Relaxed point defects in Zr2TaC2 (C2/c)

Each is one defect in a periodic cell, named by the atoms that it adds and removes. Nearby atoms may have rearranged, and its site needn't be the most stable one. Unless it was free, the lattice is the bulk crystal's, which may come from another functional.

Ni in place of one Zr atom (C24NiTa12Zr23), relaxed in r2SCAN:
60
Lattice="-6.6764 -4.9757 -5.3194 -13.3529 0 -10.6388 3.4137 0 -10.6266" pbc="T T T"
C -13.379 -4.153 -23.933
Ta -15.096 -4.377 -22.585
Zr -12.314 -2.533 -22.613
C -16.856 -4.171 -21.288
C -11.265 -4.143 -21.263
Zr -13.176 -4.222 -19.941
Zr -10.366 -2.417 -19.937
C -15.061 -4.171 -18.598
C -9.466 -4.143 -18.611
C -9.306 -0.814 -18.591
Ta -16.82 -4.365 -17.279
Ta -11.22 -4.381 -17.272
Ta -5.636 -4.377 -17.289
Zr -13.993 -2.522 -17.29
Zr -8.417 -2.533 -17.261
Zr -5.634 -0.753 -17.276
Zr -11.207 -0.736 -17.308
C -12.974 -4.174 -15.956
C -7.352 -4.153 -15.941
C -18.631 -4.141 -15.918
C -7.521 -0.824 -15.934
Ni -3.689 -4.582 -14.618
Zr -14.877 -4.215 -14.627
Zr -9.269 -4.215 -14.62
Zr -12.073 -2.442 -14.624
Zr -6.406 -2.447 -14.647
Ta -9.289 -0.588 -14.614
Ta -3.689 -0.551 -14.618
C -11.171 -4.174 -13.292
C -5.515 -4.141 -13.33
C -11.051 -0.787 -13.286
C -5.428 -0.815 -13.301
Ta -12.925 -4.381 -11.975
Ta -7.325 -4.365 -11.968
Zr -10.152 -2.522 -11.958
Zr -4.465 -2.535 -12.031
Zr -7.346 -0.768 -11.953
Zr -1.744 -0.753 -11.959
Zr -12.939 -0.736 -11.94
C -9.084 -4.171 -10.65
C -9.253 -0.796 -10.628
C -3.639 -0.811 -10.634
C 1.928 -0.814 -10.645
Zr -10.969 -4.222 -9.307
Zr -5.396 -4.196 -9.304
Zr -8.216 -2.437 -9.293
Zr -2.576 -2.437 -9.316
Ta -11.039 -0.564 -9.307
Ta -5.396 -0.595 -9.304
Ta 0.246 -0.564 -9.302
C -7.289 -4.171 -7.96
C -7.154 -0.811 -7.975
C -1.54 -0.796 -7.981
Zr -3.446 -0.768 -6.656
Zr -6.327 -2.535 -6.578
C -5.364 -0.815 -5.308
C 0.258 -0.787 -5.322
Zr -4.386 -2.447 -3.962
Ta -1.504 -0.588 -3.995
C -3.271 -0.824 -2.675

Ni in place of one Ta atom (C24NiTa11Zr24), relaxed in r2SCAN:
60
Lattice="-6.6764 -4.9757 -5.3194 -13.3529 0 -10.6388 3.4137 0 -10.6266" pbc="T T T"
C -13.334 -4.164 -23.92
Ta -15.103 -4.358 -22.614
Zr -12.349 -2.502 -22.59
C -16.848 -4.17 -21.272
C -11.283 -4.122 -21.335
Zr -13.107 -4.236 -19.937
Zr -10.362 -2.489 -19.936
C -15.029 -4.178 -18.616
C -9.321 -0.81 -18.614
C -9.441 -4.121 -18.536
Ta -16.792 -4.38 -17.293
Ta -11.2 -4.403 -17.333
Ta -5.621 -4.358 -17.257
Zr -13.992 -2.54 -17.287
Zr -8.375 -2.502 -17.281
Zr -11.22 -0.756 -17.281
Zr -5.619 -0.734 -17.269
C -18.567 -4.159 -15.959
C -12.96 -4.177 -15.963
C -7.39 -4.163 -15.951
C -7.502 -0.804 -15.945
Zr -14.859 -4.213 -14.634
Zr -9.278 -4.213 -14.611
Zr -3.685 -4.23 -14.616
Zr -12.069 -2.452 -14.622
Zr -6.448 -2.457 -14.633
Ta -9.262 -0.591 -14.632
Ni -3.686 -0.451 -14.615
C -11.177 -4.177 -13.281
C -5.57 -4.16 -13.285
C -11.028 -0.808 -13.3
C -5.391 -0.835 -13.333
Ta -7.346 -4.38 -11.952
Zr -10.145 -2.54 -11.958
Zr -4.519 -2.534 -11.975
Zr -12.917 -0.756 -11.963
Zr -7.327 -0.782 -11.97
Zr -1.752 -0.734 -11.963
Ta -12.937 -4.403 -11.911
C -9.109 -4.178 -10.628
C -9.215 -0.803 -10.641
C -3.638 -0.803 -10.646
C 1.95 -0.811 -10.618
Zr -11.03 -4.236 -9.307
Zr -5.392 -4.211 -9.303
Zr -8.209 -2.444 -9.294
Zr -2.575 -2.444 -9.312
Ta -10.973 -0.591 -9.313
Ta -5.392 -0.592 -9.303
Ta 0.189 -0.591 -9.293
C -7.289 -4.17 -7.973
C -7.146 -0.803 -7.96
C -1.569 -0.803 -7.965
Zr -6.266 -2.534 -6.631
Zr -3.457 -0.783 -6.636
C -5.393 -0.835 -5.273
C 0.244 -0.808 -5.305
Zr -4.336 -2.457 -3.972
Ta -1.522 -0.591 -3.974
C -3.283 -0.804 -2.661

Ni in place of one C atom (C23NiTa12Zr24), relaxed in r2SCAN:
60
Lattice="-6.6764 -4.9757 -5.3194 -13.3529 0 -10.6388 3.4137 0 -10.6266" pbc="T T T"
C -13.335 -4.206 -23.912
Ta -15.093 -4.382 -22.593
Zr -12.319 -2.524 -22.562
C -16.855 -4.167 -21.277
C -11.284 -4.155 -21.257
Zr -13.194 -4.199 -19.943
Zr -10.389 -2.438 -19.925
C -15.065 -4.169 -18.603
C -9.485 -4.144 -18.58
C -9.326 -0.795 -18.611
Ta -16.814 -4.384 -17.286
Ta -5.624 -4.381 -17.281
Zr -14.007 -2.528 -17.285
Zr -8.447 -2.523 -17.255
Zr -11.221 -0.753 -17.289
Zr -5.603 -0.78 -17.257
Ta -11.228 -4.358 -17.247
C -18.553 -4.189 -15.959
C -12.992 -4.164 -15.957
C -7.377 -4.163 -15.951
C -7.527 -0.814 -15.946
Zr -14.861 -4.227 -14.625
Zr -9.28 -4.216 -14.641
Zr -3.672 -4.174 -14.625
Zr -12.056 -2.443 -14.648
Zr -6.519 -2.44 -14.597
Ta -9.282 -0.599 -14.624
Ta -3.809 -0.567 -14.529
C -11.17 -4.172 -13.3
C -5.575 -4.161 -13.295
C -11.03 -0.814 -13.302
C -5.49 -0.772 -13.26
Ta -12.998 -4.256 -12.084
Ta -7.323 -4.375 -11.964
Zr -10.118 -2.543 -11.983
Zr -12.917 -0.795 -11.965
Zr -7.351 -0.756 -11.957
Zr -1.754 -0.758 -11.982
Zr -4.566 -2.522 -11.943
C -9.085 -4.179 -10.644
C -9.233 -0.813 -10.635
C -3.639 -0.809 -10.632
C 1.958 -0.787 -10.62
Zr -5.39 -4.225 -9.318
Zr -2.596 -2.451 -9.323
Zr -8.172 -2.444 -9.329
Ta -10.992 -0.631 -9.311
Ta -5.4 -0.596 -9.304
Ta 0.204 -0.586 -9.305
Zr -10.923 -4.108 -9.233
C -7.282 -4.187 -7.993
C -7.158 -0.816 -8.004
C -1.55 -0.796 -7.99
Zr -6.252 -2.613 -6.752
Zr -3.391 -0.778 -6.7
Ni -5.371 -0.874 -5.262
C 0.244 -0.816 -5.321
Ta -1.508 -0.601 -3.998
Zr -4.18 -2.534 -3.922
C -3.241 -0.821 -2.647
